Relaxed structures from a DFT study of Ta at the Σ9 (221)[1-10] symmetric tilt grain boundary in bcc Mo

They can include metastable forms and reference structures, such as a clean host or a free molecule. Learned potentials proposed many of the starting structures, and made any amorphous part.

A periodic cell (Mo143Ta), relaxed in r2SCAN with the first 21 atoms held:
144
Lattice="6.6838 6.6838 0 -6.6838 6.6838 0 0 0 25.7116" pbc="T T T"
Mo -2.228 5.874 0.525
Mo 2.228 5.874 0.525
Mo 0 12.558 0.525
Mo 0 4.36 0.55
Mo -2.228 11.044 0.55
Mo 2.228 11.044 0.55
Mo -2.228 2.847 0.97
Mo 2.228 2.847 0.97
Mo 0 9.531 0.97
Mo 0 1.44 1.784
Mo -2.228 8.124 1.784
Mo 2.228 8.124 1.784
Mo -2.228 5.255 23.908
Mo 2.228 5.255 23.908
Mo 0 11.939 23.908
Mo -4.456 6.87 24.622
Mo 0 6.87 24.622
Mo 4.456 6.87 24.622
Mo 0 1.664 24.924
Mo -2.228 8.348 24.924
Mo 2.228 8.348 24.924
Mo -4.456 6.615 2.279
Mo 0 6.615 2.279
Mo 4.456 6.615 2.278
Mo -2.228 5.052 2.839
Mo 2.228 5.052 2.839
Mo 0 11.736 2.839
Mo -2.227 10.288 3.249
Mo 0 3.604 3.25
Mo 2.229 10.288 3.25
Mo -4.456 8.807 3.805
Mo 0 8.808 3.805
Mo 4.456 8.808 3.806
Mo -0.002 0.656 4.367
Mo -2.228 7.339 4.367
Mo 2.227 7.34 4.368
Mo -4.456 5.838 4.877
Mo 0 5.837 4.877
Mo 4.456 5.837 4.877
Mo -2.228 4.345 5.392
Mo 2.228 4.347 5.39
Mo 0 11.029 5.392
Mo 0 2.863 5.92
Mo -2.227 9.547 5.92
Mo 2.228 9.548 5.92
Mo -4.456 8.066 6.442
Mo 0.002 8.066 6.443
Mo 4.453 8.066 6.443
Mo -2.227 6.574 6.975
Mo 2.228 6.574 6.976
Mo 0 13.258 6.975
Mo -4.455 5.092 7.501
Mo 0 5.092 7.498
Mo 4.458 5.092 7.499
Mo -2.231 3.601 8.02
Mo 2.228 3.6 8.011
Mo 0.003 10.285 8.019
Mo -0.004 2.125 8.534
Mo -2.224 8.809 8.534
Mo 2.228 8.811 8.546
Mo -4.456 7.31 9.07
Mo 0.004 7.314 9.077
Mo 4.453 7.315 9.078
Mo -2.226 5.833 9.59
Mo 2.228 5.831 9.589
Mo -0.002 12.517 9.59
Mo 0.003 4.353 10.145
Mo -2.23 11.036 10.146
Mo 2.229 11.046 10.157
Mo 2.228 2.87 10.637
Mo -2.236 2.879 10.666
Mo 0.008 9.563 10.666
Mo 0 1.447 11.045
Mo -2.225 8.13 11.045
Mo 2.229 8.128 11.068
Mo -4.455 6.528 11.739
Mo 0.003 6.512 11.742
Mo 4.453 6.512 11.743
Mo 2.229 5.026 12.067
Mo -2.197 5.058 12.087
Mo -0.03 11.743 12.086
Mo -0.001 0.802 13.378
Mo -2.188 2.28 13.404
Mo 2.227 2.308 13.402
Mo -2.227 7.486 13.379
Mo 2.227 7.455 13.393
Mo -0.043 8.963 13.403
Ta 2.226 10.504 13.565
Mo 0.014 3.813 13.826
Mo -2.245 10.498 13.826
Mo 2.226 5.202 14.649
Mo -2.203 5.222 14.652
Mo -0.028 11.906 14.651
Mo -4.456 6.717 15.122
Mo -0.003 6.721 15.136
Mo 4.457 6.721 15.136
Mo 0.006 1.612 15.703
Mo -2.237 8.296 15.703
Mo 2.227 8.293 15.692
Mo -2.241 3.063 16.097
Mo 2.227 3.058 16.116
Mo 0.011 9.746 16.097
Mo -4.457 4.544 16.648
Mo 0.004 4.541 16.67
Mo 4.45 4.541 16.67
Mo -2.229 6.015 17.224
Mo 2.226 6.021 17.222
Mo -0.003 12.699 17.223
Mo -4.457 7.517 17.734
Mo -0.004 7.519 17.733
Mo 4.457 7.519 17.733
Mo -0.005 2.328 18.247
Mo -2.226 9.012 18.247
Mo 2.226 9.012 18.246
Mo -2.229 3.813 18.774
Mo 2.227 3.81 18.783
Mo -0.001 10.496 18.774
Mo -4.458 5.297 19.293
Mo 0 5.298 19.298
Mo 4.452 5.298 19.297
Mo 0 0.106 19.834
Mo -2.23 6.79 19.834
Mo 2.227 6.791 19.833
Mo -4.456 8.274 20.354
Mo 0 8.274 20.356
Mo 4.456 8.275 20.355
Mo -0.003 3.085 20.874
Mo -2.227 9.769 20.874
Mo 2.227 9.77 20.87
Mo -2.23 4.563 21.387
Mo 2.227 4.562 21.391
Mo 0 11.246 21.388
Mo -4.457 6.063 21.937
Mo -0.001 6.063 21.937
Mo 4.455 6.064 21.937
Mo -0.001 0.858 22.447
Mo -2.229 7.542 22.447
Mo 2.227 7.542 22.446
Mo -2.229 2.339 23.013
Mo 2.227 2.339 23.013
Mo 0 9.023 23.014
Mo -0.002 3.825 23.495
Mo -2.229 10.509 23.495
Mo 2.227 10.51 23.495

A periodic cell (Mo143Ta), relaxed in r2SCAN with the first 21 atoms held:
144
Lattice="6.6838 6.6838 0 -6.6838 6.6838 0 0 0 25.7116" pbc="T T T"
Mo -2.228 5.874 0.525
Mo 2.228 5.874 0.525
Mo 0 12.558 0.525
Mo 0 4.36 0.55
Mo -2.228 11.044 0.55
Mo 2.228 11.044 0.55
Mo -2.228 2.847 0.97
Mo 2.228 2.847 0.97
Mo 0 9.531 0.97
Mo 0 1.44 1.784
Mo -2.228 8.124 1.784
Mo 2.228 8.124 1.784
Mo -2.228 5.255 23.908
Mo 2.228 5.255 23.908
Mo 0 11.939 23.908
Mo -4.456 6.87 24.622
Mo 0 6.87 24.622
Mo 4.456 6.87 24.622
Mo 0 1.664 24.924
Mo -2.228 8.348 24.924
Mo 2.228 8.348 24.924
Mo -4.455 6.605 2.276
Mo 0 6.606 2.277
Mo 4.457 6.606 2.277
Mo -2.229 5.038 2.836
Mo 2.228 5.038 2.836
Mo 0.001 11.722 2.836
Mo 0 3.591 3.252
Mo -2.227 10.275 3.252
Mo 2.228 10.275 3.252
Mo -4.455 8.789 3.804
Mo 0.001 8.79 3.806
Mo 4.456 8.79 3.806
Mo 0 0.634 4.368
Mo -2.229 7.318 4.368
Mo 2.228 7.318 4.367
Mo -4.455 5.814 4.879
Mo -0.001 5.813 4.875
Mo 4.457 5.813 4.875
Mo -2.228 4.321 5.389
Mo 2.228 4.32 5.39
Mo 0 11.005 5.389
Mo 0.002 2.833 5.919
Mo -2.228 9.517 5.919
Mo 2.228 9.52 5.921
Mo -4.456 8.033 6.444
Mo 0.001 8.036 6.442
Mo 4.455 8.036 6.442
Mo -2.228 6.537 6.98
Mo 2.229 6.537 6.974
Mo 0.001 13.221 6.98
Mo -4.454 5.055 7.497
Mo 0.001 5.057 7.498
Mo 4.458 5.057 7.498
Mo -2.224 3.56 8.015
Mo 2.229 3.559 8.014
Mo -0.003 10.244 8.015
Mo 0.003 2.084 8.524
Mo -2.229 8.768 8.525
Mo 2.229 8.774 8.535
Mo -4.455 7.261 9.088
Mo 0.003 7.265 9.08
Mo 4.455 7.265 9.08
Mo -2.241 5.788 9.6
Mo 2.229 5.795 9.592
Mo 0.014 12.472 9.599
Mo 0.02 4.301 10.146
Mo -2.246 10.985 10.146
Mo 2.229 10.968 10.169
Mo -2.221 2.811 10.621
Mo 2.228 2.82 10.642
Mo -0.005 9.495 10.621
Mo 0.004 1.392 11.028
Mo -2.229 8.075 11.028
Mo 2.23 8.086 11.052
Mo 0.004 6.473 11.78
Mo 4.455 6.472 11.78
Ta -4.455 6.406 11.969
Mo -2.146 4.95 12.064
Mo 2.23 5.005 12.072
Mo -0.077 11.633 12.063
Mo -0.026 0.863 13.369
Mo -2.233 2.338 13.422
Mo 2.228 2.37 13.436
Mo -2.201 7.547 13.369
Mo 2.229 7.489 13.386
Mo 0.005 9.022 13.421
Mo 0.004 3.863 13.834
Mo -2.235 10.547 13.834
Mo 2.227 10.535 13.828
Mo -2.253 5.286 14.617
Mo 2.226 5.263 14.649
Mo 0.022 11.97 14.617
Mo 0 6.765 15.137
Mo 4.455 6.765 15.137
Mo -4.456 6.794 15.155
Mo -0.003 1.654 15.7
Mo -2.227 8.338 15.701
Mo 2.227 8.34 15.693
Mo -2.23 3.106 16.101
Mo 2.227 3.106 16.117
Mo 0.001 9.79 16.1
Mo -4.457 4.586 16.667
Mo -0.009 4.586 16.663
Mo 4.463 4.586 16.663
Mo -2.229 6.052 17.222
Mo 2.226 6.055 17.23
Mo -0.003 12.736 17.221
Mo -4.457 7.555 17.735
Mo -0.001 7.555 17.735
Mo 4.455 7.555 17.735
Mo 2.226 9.045 18.245
Mo -0.003 2.361 18.25
Mo -2.228 9.045 18.25
Mo -2.23 3.844 18.779
Mo 2.227 3.845 18.777
Mo 0 10.528 18.779
Mo -4.458 5.325 19.299
Mo -0.003 5.325 19.3
Mo 4.455 5.326 19.3
Mo -0.002 0.132 19.834
Mo -2.228 6.816 19.834
Mo 2.227 6.817 19.835
Mo -4.456 8.297 20.359
Mo 0.001 8.297 20.357
Mo 4.455 8.297 20.357
Mo -0.001 3.106 20.874
Mo -2.229 9.79 20.874
Mo 2.227 9.79 20.874
Mo -2.23 4.58 21.39
Mo 2.227 4.581 21.39
Mo -0.001 11.264 21.39
Mo -4.457 6.078 21.938
Mo -0.001 6.078 21.938
Mo 4.455 6.077 21.938
Mo -0.002 0.869 22.45
Mo -2.229 7.553 22.45
Mo 2.227 7.553 22.449
Mo -2.229 2.348 23.012
Mo 2.227 2.349 23.013
Mo 0 9.032 23.012
Mo -0.001 3.832 23.495
Mo -2.229 10.515 23.496
Mo 2.226 10.515 23.497

A periodic cell (Mo143Ta), relaxed in r2SCAN with the first 21 atoms held:
144
Lattice="6.6838 6.6838 0 -6.6838 6.6838 0 0 0 25.7116" pbc="T T T"
Mo -2.228 5.874 0.525
Mo 2.228 5.874 0.525
Mo 0 12.558 0.525
Mo 0 4.36 0.55
Mo -2.228 11.044 0.55
Mo 2.228 11.044 0.55
Mo -2.228 2.847 0.97
Mo 2.228 2.847 0.97
Mo 0 9.531 0.97
Mo 0 1.44 1.784
Mo -2.228 8.124 1.784
Mo 2.228 8.124 1.784
Mo -2.228 5.255 23.908
Mo 2.228 5.255 23.908
Mo 0 11.939 23.908
Mo -4.456 6.87 24.622
Mo 0 6.87 24.622
Mo 4.456 6.87 24.622
Mo 0 1.664 24.924
Mo -2.228 8.348 24.924
Mo 2.228 8.348 24.924
Mo -4.456 6.612 2.276
Mo 0 6.611 2.278
Mo 4.456 6.612 2.276
Mo -2.228 5.047 2.837
Mo 2.228 5.047 2.837
Mo 0 11.731 2.838
Mo 0.001 3.599 3.249
Mo -2.227 10.283 3.249
Mo 2.229 10.283 3.249
Mo -4.455 8.802 3.804
Mo 0 8.802 3.803
Mo 4.457 8.802 3.804
Mo -0.001 0.648 4.365
Mo -2.229 7.332 4.365
Mo 2.228 7.332 4.366
Mo -4.455 5.83 4.875
Mo 0 5.83 4.874
Mo 4.456 5.83 4.874
Mo -2.228 4.337 5.388
Mo 2.228 4.337 5.388
Mo 0 11.023 5.388
Mo 0.001 2.854 5.918
Mo -2.227 9.538 5.916
Mo 2.228 9.539 5.916
Mo -4.457 8.055 6.439
Mo 0 8.056 6.437
Mo 4.456 8.055 6.439
Mo -2.227 6.564 6.972
Mo 2.228 6.564 6.972
Mo 0.001 13.247 6.974
Mo -4.455 5.081 7.496
Mo 0.002 5.081 7.495
Mo 4.457 5.081 7.496
Mo -2.228 3.587 8.011
Mo 2.229 3.587 8.012
Mo 0.001 10.273 8.012
Mo 0.001 2.112 8.531
Mo -2.23 8.797 8.53
Mo 2.231 8.797 8.53
Mo -4.456 7.297 9.075
Mo 0.001 7.301 9.071
Mo 4.457 7.297 9.075
Mo -2.23 5.819 9.586
Mo 2.231 5.819 9.586
Mo 0.001 12.504 9.588
Mo 0.001 4.337 10.141
Mo -2.23 11.026 10.153
Mo 2.232 11.027 10.153
Mo -2.225 2.859 10.641
Mo 2.225 2.858 10.641
Mo 0.001 9.544 10.626
Mo 0.002 1.424 11.045
Mo -2.228 8.118 11.044
Mo 2.231 8.119 11.045
Mo 0.001 6.526 11.728
Mo -4.456 6.489 11.759
Mo 4.458 6.489 11.759
Mo -2.208 5.04 12.061
Mo 2.211 5.04 12.06
Mo 0.001 11.698 12.073
Mo 0 0.798 13.378
Mo -2.22 2.317 13.392
Mo 2.218 2.316 13.392
Mo -2.25 7.498 13.38
Mo 2.251 7.497 13.38
Mo -0.001 9.012 13.389
Mo -0.003 3.82 13.814
Mo -2.235 10.52 13.816
Mo 2.23 10.519 13.816
Mo -2.274 5.212 14.635
Mo 2.27 5.212 14.635
Mo -0.002 11.914 14.648
Mo -4.466 6.746 15.14
Ta -0.001 6.725 15.062
Mo 4.464 6.746 15.141
Mo -0.002 1.625 15.693
Mo -2.238 8.308 15.701
Mo 2.235 8.309 15.7
Mo -2.237 3.067 16.11
Mo 2.235 3.067 16.11
Mo -0.001 9.753 16.108
Mo -0.001 4.537 16.672
Mo -4.465 4.554 16.674
Mo 4.462 4.554 16.674
Mo -2.221 6.025 17.221
Mo 2.216 6.025 17.22
Mo -0.002 12.712 17.228
Mo -4.461 7.528 17.739
Mo 4.458 7.529 17.739
Mo -0.001 7.535 17.752
Mo -0.002 2.342 18.246
Mo -2.231 9.023 18.251
Mo 2.227 9.023 18.251
Mo -2.233 3.822 18.781
Mo 2.23 3.821 18.781
Mo -0.001 10.509 18.783
Mo -4.457 5.305 19.3
Mo -0.002 5.305 19.304
Mo 4.453 5.305 19.3
Mo -0.001 0.114 19.84
Mo -2.233 6.797 19.839
Mo 2.23 6.796 19.839
Mo -4.457 8.282 20.356
Mo 0 8.28 20.351
Mo 4.457 8.282 20.356
Mo -0.001 3.094 20.875
Mo -2.228 9.775 20.876
Mo 2.226 9.774 20.876
Mo -2.229 4.568 21.391
Mo 2.227 4.568 21.391
Mo -0.001 11.25 21.39
Mo -4.457 6.067 21.941
Mo -0.001 6.07 21.938
Mo 4.455 6.067 21.941
Mo -0.001 0.862 22.449
Mo -2.228 7.546 22.446
Mo 2.225 7.546 22.446
Mo -2.229 2.342 23.016
Mo 2.227 2.342 23.016
Mo -0.001 9.027 23.021
Mo -0.001 3.828 23.497
Mo -2.23 10.511 23.496
Mo 2.227 10.511 23.496

A periodic cell (Mo143Ta), relaxed in r2SCAN with the first 21 atoms held:
144
Lattice="6.6838 6.6838 0 -6.6838 6.6838 0 0 0 25.7116" pbc="T T T"
Mo -2.228 5.874 0.525
Mo 2.228 5.874 0.525
Mo 0 12.558 0.525
Mo 0 4.36 0.55
Mo -2.228 11.044 0.55
Mo 2.228 11.044 0.55
Mo -2.228 2.847 0.97
Mo 2.228 2.847 0.97
Mo 0 9.531 0.97
Mo 0 1.44 1.784
Mo -2.228 8.124 1.784
Mo 2.228 8.124 1.784
Mo -2.228 5.255 23.908
Mo 2.228 5.255 23.908
Mo 0 11.939 23.908
Mo -4.456 6.87 24.622
Mo 0 6.87 24.622
Mo 4.456 6.87 24.622
Mo 0 1.664 24.924
Mo -2.228 8.348 24.924
Mo 2.228 8.348 24.924
Mo -4.455 6.613 2.271
Mo 0.001 6.61 2.276
Mo 4.456 6.61 2.276
Mo -2.229 5.046 2.84
Mo 2.228 5.044 2.837
Mo 0.001 11.73 2.84
Mo 0 3.597 3.248
Mo -2.227 10.281 3.248
Mo 2.229 10.283 3.25
Mo -4.455 8.796 3.807
Mo 0 8.799 3.805
Mo 4.457 8.799 3.805
Mo 0 0.643 4.366
Mo -2.229 7.328 4.366
Mo 2.228 7.33 4.367
Mo -4.455 5.823 4.883
Mo 0.001 5.826 4.877
Mo 4.455 5.826 4.877
Mo -2.225 4.331 5.386
Mo 2.228 4.333 5.386
Mo -0.003 11.015 5.386
Mo -0.001 2.848 5.92
Mo -2.226 9.532 5.92
Mo 2.228 9.53 5.917
Mo -4.456 8.054 6.438
Mo -0.002 8.05 6.441
Mo 4.458 8.05 6.441
Mo -2.225 6.557 6.974
Mo 2.229 6.557 6.981
Mo -0.001 13.241 6.973
Mo -4.455 5.079 7.482
Mo 0.005 5.073 7.495
Mo 4.454 5.073 7.495
Mo -2.233 3.58 8.023
Mo 2.229 3.579 8.014
Mo 0.007 10.264 8.023
Mo 0.005 2.106 8.528
Mo -2.231 8.79 8.528
Mo 2.229 8.782 8.531
Mo -4.455 7.279 9.078
Mo -0.006 7.281 9.082
Mo 4.464 7.281 9.082
Mo -2.214 5.819 9.59
Mo 2.229 5.81 9.593
Mo -0.013 12.503 9.59
Mo 0.008 4.331 10.155
Mo -2.233 11.015 10.155
Ta 2.229 11.006 10.221
Mo -2.195 2.83 10.649
Mo 2.229 2.852 10.632
Mo -0.031 9.514 10.65
Mo 2.231 8.088 11.049
Mo 0.007 1.422 11.051
Mo -2.231 8.106 11.051
Mo -4.454 6.543 11.798
Mo 0.009 6.48 11.786
Mo 4.45 6.481 11.786
Mo -2.208 5.018 12.071
Mo 2.23 5.007 12.075
Mo -0.015 11.702 12.071
Mo -0.017 0.813 13.385
Mo -2.236 2.326 13.413
Mo 2.227 2.318 13.408
Mo -2.21 7.497 13.385
Mo 2.228 7.491 13.388
Mo 0.006 9.01 13.414
Mo -0.002 3.831 13.824
Mo -2.23 10.515 13.824
Mo 2.226 10.523 13.827
Mo -2.234 5.243 14.643
Mo 2.225 5.236 14.641
Mo 0.001 11.927 14.644
Mo 0.001 6.749 15.138
Mo 4.452 6.749 15.138
Mo -4.457 6.757 15.136
Mo -0.001 1.634 15.698
Mo -2.23 8.318 15.699
Mo 2.226 8.315 15.699
Mo -2.229 3.082 16.109
Mo 2.227 3.082 16.111
Mo -0.001 9.766 16.109
Mo -4.458 4.564 16.663
Mo -0.002 4.564 16.664
Mo 4.454 4.563 16.664
Mo -2.23 6.034 17.226
Mo 2.225 6.034 17.226
Mo -0.003 12.718 17.226
Mo -4.457 7.536 17.735
Mo -0.002 7.536 17.736
Mo 4.455 7.536 17.736
Mo -0.002 2.345 18.25
Mo -2.23 9.028 18.25
Mo 2.226 9.029 18.25
Mo -2.23 3.828 18.778
Mo 2.226 3.828 18.779
Mo -0.001 10.512 18.778
Mo -4.458 5.312 19.3
Mo -0.002 5.311 19.3
Mo 4.454 5.311 19.3
Mo -0.001 0.12 19.835
Mo -2.229 6.803 19.835
Mo 2.227 6.803 19.836
Mo -4.456 8.286 20.357
Mo 0 8.286 20.358
Mo 4.455 8.286 20.357
Mo -0.002 3.096 20.874
Mo -2.229 9.78 20.874
Mo 2.227 9.779 20.874
Mo -2.229 4.571 21.391
Mo 2.227 4.571 21.391
Mo -0.001 11.255 21.391
Mo -4.457 6.07 21.938
Mo -0.001 6.071 21.938
Mo 4.455 6.071 21.938
Mo -0.001 0.864 22.449
Mo -2.229 7.548 22.449
Mo 2.227 7.547 22.449
Mo -2.229 2.344 23.013
Mo 2.227 2.344 23.013
Mo -0.001 9.028 23.014
Mo -0.001 3.828 23.496
Mo -2.23 10.512 23.496
Mo 2.226 10.512 23.496

A periodic cell (Mo143Ta), relaxed in r2SCAN with the first 21 atoms held:
144
Lattice="6.6838 6.6838 0 -6.6838 6.6838 0 0 0 25.7116" pbc="T T T"
Mo -2.228 5.874 0.525
Mo 2.228 5.874 0.525
Mo 0 12.558 0.525
Mo 0 4.36 0.55
Mo -2.228 11.044 0.55
Mo 2.228 11.044 0.55
Mo -2.228 2.847 0.97
Mo 2.228 2.847 0.97
Mo 0 9.531 0.97
Mo 0 1.44 1.784
Mo -2.228 8.124 1.784
Mo 2.228 8.124 1.784
Mo -2.228 5.255 23.908
Mo 2.228 5.255 23.908
Mo 0 11.939 23.908
Mo -4.456 6.87 24.622
Mo 0 6.87 24.622
Mo 4.456 6.87 24.622
Mo 0 1.664 24.924
Mo -2.228 8.348 24.924
Mo 2.228 8.348 24.924
Mo -4.455 6.61 2.273
Mo 0 6.611 2.276
Mo 4.456 6.61 2.273
Mo -2.228 5.045 2.838
Mo 2.228 5.045 2.838
Mo 0 11.728 2.839
Mo -2.226 10.281 3.25
Mo 2.228 10.281 3.25
Mo 0.001 3.598 3.25
Mo -4.457 8.799 3.807
Mo 0.001 8.797 3.81
Mo 4.458 8.799 3.807
Mo -0.001 0.642 4.364
Mo -2.231 7.327 4.363
Mo 2.23 7.327 4.364
Mo -4.456 5.824 4.877
Mo 0 5.824 4.873
Mo 4.457 5.825 4.876
Mo -2.233 4.332 5.387
Mo 2.232 4.332 5.387
Mo 0 11.019 5.388
Mo 0.001 2.852 5.925
Mo -2.229 9.534 5.919
Mo 2.231 9.534 5.919
Mo 4.459 8.05 6.439
Mo -4.459 8.05 6.439
Mo 0 8.056 6.426
Mo -2.228 6.554 6.981
Mo 2.229 6.554 6.98
Mo 0.001 13.243 6.977
Mo -4.459 5.077 7.495
Mo 0.001 5.053 7.481
Mo 4.462 5.077 7.495
Mo -2.231 3.576 8.02
Mo 2.232 3.576 8.02
Mo 0.001 10.266 8.019
Mo 0.001 2.102 8.537
Mo -2.244 8.799 8.531
Mo 2.246 8.799 8.531
Mo -4.459 7.29 9.084
Ta 0.001 7.286 9.1
Mo 4.461 7.29 9.084
Mo -2.247 5.798 9.602
Mo 2.248 5.798 9.601
Mo 0 12.499 9.593
Mo 0.001 4.329 10.169
Mo -2.23 11.022 10.162
Mo 2.232 11.022 10.162
Mo -2.223 2.843 10.647
Mo 2.224 2.843 10.647
Mo 0.001 9.544 10.658
Mo 0.002 1.42 11.055
Mo -2.229 8.11 11.055
Mo 2.232 8.11 11.055
Mo -4.461 6.49 11.78
Mo 0.001 6.456 11.821
Mo 4.464 6.49 11.78
Mo -2.235 5.005 12.08
Mo 2.239 5.005 12.081
Mo 0.002 11.703 12.075
Mo 0 0.814 13.389
Mo -2.228 2.323 13.412
Mo 2.227 2.323 13.412
Mo -2.231 7.496 13.381
Mo 2.231 7.495 13.381
Mo -0.001 9.007 13.416
Mo -0.002 3.838 13.824
Mo -2.228 10.518 13.817
Mo 2.224 10.518 13.817
Mo -2.228 5.244 14.643
Mo 2.224 5.244 14.644
Mo -0.002 11.927 14.643
Mo -4.457 6.753 15.138
Mo -0.001 6.755 15.139
Mo 4.455 6.753 15.138
Mo -0.002 1.635 15.7
Mo -2.23 8.32 15.696
Mo 2.227 8.319 15.696
Mo -2.229 3.084 16.109
Mo 2.227 3.084 16.109
Mo -0.001 9.768 16.108
Mo -4.457 4.565 16.664
Mo -0.001 4.565 16.667
Mo 4.454 4.565 16.664
Mo -2.23 6.036 17.226
Mo 2.225 6.036 17.226
Mo -0.002 12.719 17.227
Mo -4.457 7.538 17.735
Mo -0.001 7.539 17.735
Mo 4.454 7.538 17.736
Mo -0.002 2.346 18.25
Mo -2.23 9.03 18.249
Mo 2.226 9.03 18.249
Mo -2.229 3.83 18.779
Mo 2.227 3.83 18.779
Mo -0.001 10.514 18.778
Mo -4.458 5.313 19.3
Mo -0.002 5.313 19.3
Mo 4.454 5.313 19.3
Mo -0.001 0.121 19.835
Mo -2.229 6.805 19.835
Mo 2.227 6.805 19.835
Mo -4.456 8.287 20.357
Mo 0 8.287 20.357
Mo 4.456 8.287 20.357
Mo -0.001 3.097 20.874
Mo -2.229 9.781 20.874
Mo 2.227 9.781 20.874
Mo -2.229 4.572 21.391
Mo 2.227 4.572 21.391
Mo -0.001 11.256 21.39
Mo -4.457 6.071 21.938
Mo -0.001 6.071 21.938
Mo 4.455 6.071 21.938
Mo -0.001 0.864 22.449
Mo -2.229 7.549 22.449
Mo 2.227 7.549 22.449
Mo -2.229 2.345 23.013
Mo 2.227 2.345 23.013
Mo -0.001 9.029 23.013
Mo -0.001 3.829 23.496
Mo -2.229 10.513 23.496
Mo 2.226 10.513 23.496

A periodic cell (Mo143Ta), relaxed in r2SCAN with the first 21 atoms held:
144
Lattice="6.6838 6.6838 0 -6.6838 6.6838 0 0 0 25.7116" pbc="T T T"
Mo -2.228 5.874 0.525
Mo 2.228 5.874 0.525
Mo 0 12.558 0.525
Mo 0 4.36 0.55
Mo -2.228 11.044 0.55
Mo 2.228 11.044 0.55
Mo -2.228 2.847 0.97
Mo 2.228 2.847 0.97
Mo 0 9.531 0.97
Mo 0 1.44 1.784
Mo -2.228 8.124 1.784
Mo 2.228 8.124 1.784
Mo -2.228 5.255 23.908
Mo 2.228 5.255 23.908
Mo 0 11.939 23.908
Mo -4.456 6.87 24.622
Mo 0 6.87 24.622
Mo 4.456 6.87 24.622
Mo 0 1.664 24.924
Mo -2.228 8.348 24.924
Mo 2.228 8.348 24.924
Mo -4.455 6.609 2.275
Mo 0 6.61 2.276
Mo 4.456 6.61 2.275
Mo -2.228 5.044 2.836
Mo 2.228 5.044 2.836
Mo 0 11.728 2.837
Mo 0.001 3.597 3.249
Mo -2.228 10.281 3.249
Mo 2.229 10.281 3.249
Mo -4.455 8.798 3.803
Mo 0 8.798 3.804
Mo 4.456 8.798 3.804
Mo 0 0.643 4.365
Mo -2.229 7.327 4.365
Mo 2.228 7.327 4.365
Mo -4.455 5.824 4.874
Mo 0 5.824 4.874
Mo 4.456 5.825 4.874
Mo -2.228 4.332 5.388
Mo 2.228 4.332 5.388
Mo 0 11.016 5.387
Mo 0.001 2.847 5.917
Mo -2.228 9.531 5.917
Mo 2.229 9.531 5.917
Mo -4.456 8.048 6.438
Mo 0 8.048 6.438
Mo 4.456 8.048 6.438
Mo -2.227 6.555 6.974
Mo 2.229 6.555 6.973
Mo 0.001 13.239 6.973
Mo -4.454 5.073 7.495
Mo 0.001 5.073 7.495
Mo 4.457 5.073 7.495
Mo -2.227 3.579 8.012
Mo 2.228 3.579 8.012
Mo 0.001 10.263 8.011
Mo 0.001 2.104 8.527
Mo -2.228 8.787 8.527
Mo 2.23 8.787 8.527
Mo -4.455 7.287 9.075
Mo 0.001 7.287 9.076
Mo 4.457 7.287 9.075
Mo -2.229 5.811 9.589
Mo 2.23 5.811 9.589
Mo 0.001 12.495 9.587
Mo 0.001 4.33 10.153
Mo -2.226 11.014 10.152
Mo 2.229 11.014 10.151
Mo -2.227 2.847 10.632
Mo 2.228 2.847 10.632
Mo 0.001 9.528 10.622
Mo 0.002 1.42 11.039
Mo -2.228 8.104 11.041
Mo 2.232 8.104 11.041
Mo -4.459 6.484 11.771
Mo 0.001 6.482 11.762
Mo 4.462 6.484 11.771
Mo -2.228 5.013 12.064
Mo 2.232 5.013 12.064
Mo 0.002 11.687 12.059
Mo 0 0.823 13.37
Mo -2.23 2.325 13.399
Mo 2.229 2.325 13.399
Mo -2.226 7.493 13.368
Mo 2.227 7.492 13.368
Mo 0 9.008 13.392
Mo -0.002 3.84 13.819
Mo -2.224 10.526 13.832
Mo 2.22 10.526 13.832
Mo -2.226 5.241 14.633
Mo 2.223 5.241 14.633
Mo -0.002 11.964 14.622
Mo -4.451 6.769 15.133
Mo -0.001 6.752 15.132
Mo 4.449 6.769 15.134
Mo -0.001 1.643 15.692
Mo -2.253 8.305 15.689
Mo 2.251 8.306 15.689
Mo -2.224 3.088 16.108
Mo 2.222 3.088 16.107
Ta -0.001 9.772 16.101
Mo -4.439 4.581 16.666
Mo -0.001 4.567 16.662
Mo 4.437 4.581 16.666
Mo -2.233 6.035 17.225
Mo 2.229 6.035 17.225
Mo -0.002 12.727 17.221
Mo -4.463 7.544 17.741
Mo -0.001 7.527 17.746
Mo 4.46 7.544 17.741
Mo -2.232 9.031 18.247
Mo 2.229 9.031 18.247
Mo -0.002 2.352 18.25
Mo -2.226 3.834 18.781
Mo 2.224 3.834 18.781
Mo -0.001 10.521 18.795
Mo -4.457 5.317 19.302
Mo -0.002 5.318 19.298
Mo 4.453 5.317 19.302
Mo -0.001 0.126 19.839
Mo -2.233 6.807 19.839
Mo 2.231 6.807 19.839
Mo -4.457 8.289 20.358
Mo 0 8.288 20.36
Mo 4.457 8.289 20.358
Mo -0.001 3.099 20.877
Mo -2.233 9.782 20.877
Mo 2.23 9.782 20.877
Mo -2.228 4.574 21.39
Mo 2.226 4.574 21.39
Mo -0.001 11.257 21.388
Mo -4.458 6.072 21.939
Mo -0.001 6.073 21.939
Mo 4.456 6.073 21.939
Mo -0.001 0.866 22.449
Mo -2.23 7.549 22.449
Mo 2.227 7.549 22.449
Mo -2.228 2.345 23.017
Mo 2.227 2.345 23.018
Mo -0.001 9.029 23.014
Mo -0.002 3.83 23.497
Mo -2.229 10.513 23.495
Mo 2.226 10.513 23.495
